Relaxed surfaces of PdRuSbTe3 (P21)

Miller indices refer to the conventional cell with roughly a = 6.4 Å, b = 6.5 Å, c = 6.5 Å, beta = 89.9°. A slab's termination, or an adsorbate's site, needn't be the most stable one. Unless it was free, the lattice is the bulk crystal's, which may come from another functional.

A (001) slab (4 Pd, 4 Ru, 4 Sb and 12 Te atoms), relaxed in r2SCAN:
24
Lattice="6.4701 0 0 0 6.5561 0 0 0 25.9998" pbc="T T F"
Te 2.441 0.952 7.231
Te 0.911 4.246 7.308
Pd 0.046 0.045 8.22
Ru 3.174 3.29 8.218
Te 5.609 2.49 8.676
Sb 4.001 5.753 8.867
Sb 2.512 2.38 10.492
Te 0.941 5.68 10.622
Pd 0.061 3.227 11.346
Ru 3.257 6.535 11.365
Te 5.639 0.771 12.117
Te 4.016 4.097 12.191
Te 2.502 0.819 13.808
Te 0.88 4.049 13.883
Ru 3.261 3.257 14.635
Pd 6.458 6.506 14.654
Te 5.577 2.402 15.378
Sb 4.007 5.658 15.508
Sb 2.517 2.475 17.132
Te 0.91 5.768 17.323
Ru 3.344 0.012 17.782
Pd 0.002 3.323 17.78
Te 5.608 0.968 18.692
Te 4.078 4.23 18.769

A (001) slab with OH added as an adsorbate (1 H, 1 O, 4 Pd, 4 Ru, 4 Sb and 12 Te atoms), relaxed in r2SCAN with the first 12 atoms held:
26
Lattice="6.4701 0 0 0 6.5561 0 0 0 25.9998" pbc="T T F"
Te 2.441 0.952 5.981
Te 0.911 4.246 6.058
Pd 0.046 0.045 6.97
Ru 3.174 3.29 6.968
Te 5.609 2.49 7.426
Sb 4.001 5.753 7.617
Sb 2.512 2.38 9.242
Te 0.941 5.68 9.372
Pd 0.061 3.227 10.096
Ru 3.257 6.535 10.115
Te 5.639 0.771 10.867
Te 4.016 4.097 10.941
Te 2.508 0.799 12.562
Te 0.876 4.037 12.632
Ru 3.258 3.262 13.372
Pd 6.448 6.49 13.41
Te 5.56 2.375 14.114
Sb 3.964 5.666 14.313
Sb 2.49 2.486 15.809
Te 0.821 5.752 16.038
Pd 6.424 3.29 16.498
Ru 3.26 0.023 16.707
Te 5.611 0.934 17.513
Te 4.053 4.172 17.508
O 2.376 0.662 18.39
H 2.89 1.324 18.869

A (001) slab with OH added as an adsorbate (1 H, 1 O, 4 Pd, 4 Ru, 4 Sb and 12 Te atoms), relaxed in r2SCAN with the first 12 atoms held:
26
Lattice="6.4701 0 0 0 6.5561 0 0 0 25.9998" pbc="T T F"
Te 2.441 0.952 5.981
Te 0.911 4.246 6.058
Pd 0.046 0.045 6.97
Ru 3.174 3.29 6.968
Te 5.609 2.49 7.426
Sb 4.001 5.753 7.617
Sb 2.512 2.38 9.242
Te 0.941 5.68 9.372
Pd 0.061 3.227 10.096
Ru 3.257 6.535 10.115
Te 5.639 0.771 10.867
Te 4.016 4.097 10.941
Te 2.504 0.82 12.553
Te 0.895 4.044 12.652
Ru 3.281 3.246 13.432
Pd 0.016 6.502 13.39
Te 5.625 2.384 14.129
Sb 4.057 5.667 14.207
Sb 2.525 2.34 15.879
Te 1.007 5.692 16.128
Pd 0.121 3.232 16.614
Ru 3.437 6.508 16.573
Te 4.227 4.183 17.262
Te 5.724 0.862 17.549
O 3.945 4.005 19.219
H 4.612 3.401 19.573

A (001) slab with O2H added as an adsorbate (1 H, 2 O, 4 Pd, 4 Ru, 4 Sb and 12 Te atoms), relaxed in r2SCAN with the first 12 atoms held:
27
Lattice="6.4701 0 0 0 6.5561 0 0 0 25.9998" pbc="T T F"
Te 2.441 0.952 5.981
Te 0.911 4.246 6.058
Pd 0.046 0.045 6.97
Ru 3.174 3.29 6.968
Te 5.609 2.49 7.426
Sb 4.001 5.753 7.617
Sb 2.512 2.38 9.242
Te 0.941 5.68 9.372
Pd 0.061 3.227 10.096
Ru 3.257 6.535 10.115
Te 5.639 0.771 10.867
Te 4.016 4.097 10.941
Te 2.51 0.804 12.563
Te 0.88 4.041 12.629
Ru 3.26 3.264 13.38
Pd 6.452 6.498 13.401
Te 5.575 2.384 14.116
Sb 3.971 5.669 14.308
Sb 2.526 2.493 15.823
Te 0.831 5.756 16.028
Pd 6.458 3.289 16.52
Ru 3.267 0.027 16.729
Te 5.645 0.921 17.524
Te 4.094 4.184 17.508
O 2.396 0.531 18.42
O 3.074 1.509 19.236
H 2.345 1.797 19.805

A (001) slab with O2H added as an adsorbate (1 H, 2 O, 4 Pd, 4 Ru, 4 Sb and 12 Te atoms), relaxed in r2SCAN with the first 12 atoms held:
27
Lattice="6.4701 0 0 0 6.5561 0 0 0 25.9998" pbc="T T F"
Te 2.441 0.952 5.981
Te 0.911 4.246 6.058
Pd 0.046 0.045 6.97
Ru 3.174 3.29 6.968
Te 5.609 2.49 7.426
Sb 4.001 5.753 7.617
Sb 2.512 2.38 9.242
Te 0.941 5.68 9.372
Pd 0.061 3.227 10.096
Ru 3.257 6.535 10.115
Te 5.639 0.771 10.867
Te 4.016 4.097 10.941
Te 2.502 0.829 12.551
Te 0.875 4.057 12.638
Ru 3.251 3.288 13.39
Pd 6.445 6.505 13.399
Te 5.575 2.402 14.152
Sb 3.953 5.69 14.294
Sb 2.461 2.56 15.838
Te 0.803 5.848 16.003
Pd 6.373 3.377 16.51
Ru 3.245 0.087 16.564
Te 3.985 4.307 17.543
Te 5.464 1.073 17.573
O 2.782 0.8 18.665
O 3.991 1.438 19.167
H 2.71 0.037 19.261
